Relaxed crystal structures

K2MoBr2Cl4 (I4/m), relaxed in r2SCAN+U+rVV10:
{"group": "I4/m", "cell": {"a": 6.779, "c": 10.776}, "sites": [["K", "4d", 0, 0.5, 0.25], ["Mo", "2a", 0, 0, 0], ["Br", "4e", 0, 0, 0.2412], ["Cl", "8h", 0.1836, 0.2989, 0]]}

K2MoCl6 (I4/m), relaxed in r2SCAN+U+rVV10:
{"group": "I4/m", "cell": {"a": 6.651, "c": 10.553}, "sites": [["K", "4d", 0, 0.5, 0.25], ["Mo", "2a", 0, 0, 0], ["Cl", "4e", 0, 0, 0.2319], ["Cl", "8h", 0.1947, 0.2991, 0]]}

MoCl3 (C2/m), relaxed in r2SCAN+U+rVV10:
{"group": "C2/m", "cell": {"a": 6.196, "b": 10.726, "c": 6.207, "beta": 109.06}, "sites": [["Mo", "4g", 0, 0.1664, 0], ["Cl", "4i", 0.2338, 0, 0.2421], ["Cl", "8j", 0.2503, 0.328, 0.2399]]}

MoCl3 (P63/mcm), relaxed in r2SCAN+U+rVV10:
{"group": "P6_3/mcm", "cell": {"a": 6.163, "c": 6.199}, "sites": [["Mo", "2b", 0, 0, 0], ["Cl", "6g", 0.3125, 0, 0.25]]}

MoCl3 (R-3c), relaxed in r2SCAN+U+rVV10:
{"group": "R-3c", "cell": {"a": 6.089, "c": 16.837}, "sites": [["Mo", "6b", 0, 0, 0], ["Cl", "18e", 0.6706, 0, 0.25]]}

K3Mo2Cl9 (R3), relaxed in r2SCAN+U+rVV10:
{"group": "R3", "cell": {"a": 6.943, "c": 26.49}, "sites": [["Mo", "3a", 0, 0, 0.062], ["Mo", "3a", 0, 0, 0.9436], ["K", "3a", "2/3", "1/3", 0.0032], ["K", "3a", "1/3", "2/3", 0.1297], ["K", "3a", "1/3", "2/3", 0.8787], ["Cl", "9b", 0.187, 0.8564, 0.0029], ["Cl", "9b", 0.8134, 0.1441, 0.1124], ["Cl", "9b", 0.8069, 0.1464, 0.8963]]}

K3Mo2Cl9 (R3), relaxed in r2SCAN:
{"group": "R3", "cell": {"a": 7.063, "c": 25.887}, "sites": [["Mo", "3a", 0, 0, 0.055], ["Mo", "3a", 0, 0, 0.9491], ["K", "3a", "2/3", "1/3", 0.0037], ["K", "3a", "1/3", "2/3", 0.13], ["K", "3a", "1/3", "2/3", 0.8786], ["Cl", "9b", 0.2062, 0.8682, 0.0022], ["Cl", "9b", 0.8039, 0.1242, 0.1077], ["Cl", "9b", 0.8005, 0.1291, 0.8989]]}

K3Mo2Br3Cl6 (P1), relaxed in r2SCAN+U+rVV10:
{"group": "P1", "cell": {"a": 7.058, "b": 7.084, "c": 9.59, "alpha": 90.34, "beta": 107.18, "gamma": 119.2}, "sites": [["K", "1a", 0, 0, 0], ["K", "1a", 0.1397, 0.5697, 0.6258], ["K", "1a", 0.473, 0.7196, 0.2221], ["Mo", "1a", 0.3022, 0.1557, 0.4373], ["Mo", "1a", 0.5918, 0.2773, 0.8013], ["Br", "1a", 0.1396, 0.0865, 0.664], ["Br", "1a", 0.5859, 0.0235, 0.5873], ["Br", "1a", 0.6356, 0.549, 0.6036], ["Cl", "1a", 0.0083, 0.7861, 0.3087], ["Cl", "1a", 0.009, 0.4529, 0.9161], ["Cl", "1a", 0.0637, 0.3033, 0.3161], ["Cl", "1a", 0.4787, 0.2265, 0.2504], ["Cl", "1a", 0.5176, 0.9866, 0.9456], ["Cl", "1a", 0.5666, 0.5225, 0.9586]]}

MoCl4 (P-1), relaxed in r2SCAN+U+rVV10:
{"group": "P-1", "cell": {"a": 6.701, "b": 6.835, "c": 6.91, "alpha": 104.7, "beta": 106.69, "gamma": 115.65}, "sites": [["Mo", "2i", 0.2472, 0.2477, 0.0004], ["Cl", "2i", 0.0268, 0.801, 0.823], ["Cl", "2i", 0.0348, 0.7742, 0.304], ["Cl", "2i", 0.469, 0.7297, 0.6961], ["Cl", "2i", 0.474, 0.6944, 0.1728]]}

KMoCl3 (C2/m), relaxed in r2SCAN+U+rVV10:
{"group": "C2/m", "cell": {"a": 11.634, "b": 6.945, "c": 6.851, "beta": 100.41}, "sites": [["K", "4i", 0.3358, 0, 0.2881], ["Mo", "2a", 0, 0, 0], ["Mo", "2c", 0, 0, 0.5], ["Cl", "4i", 0.1865, 0, 0.8724], ["Cl", "8j", 0.0878, 0.2494, 0.3077]]}
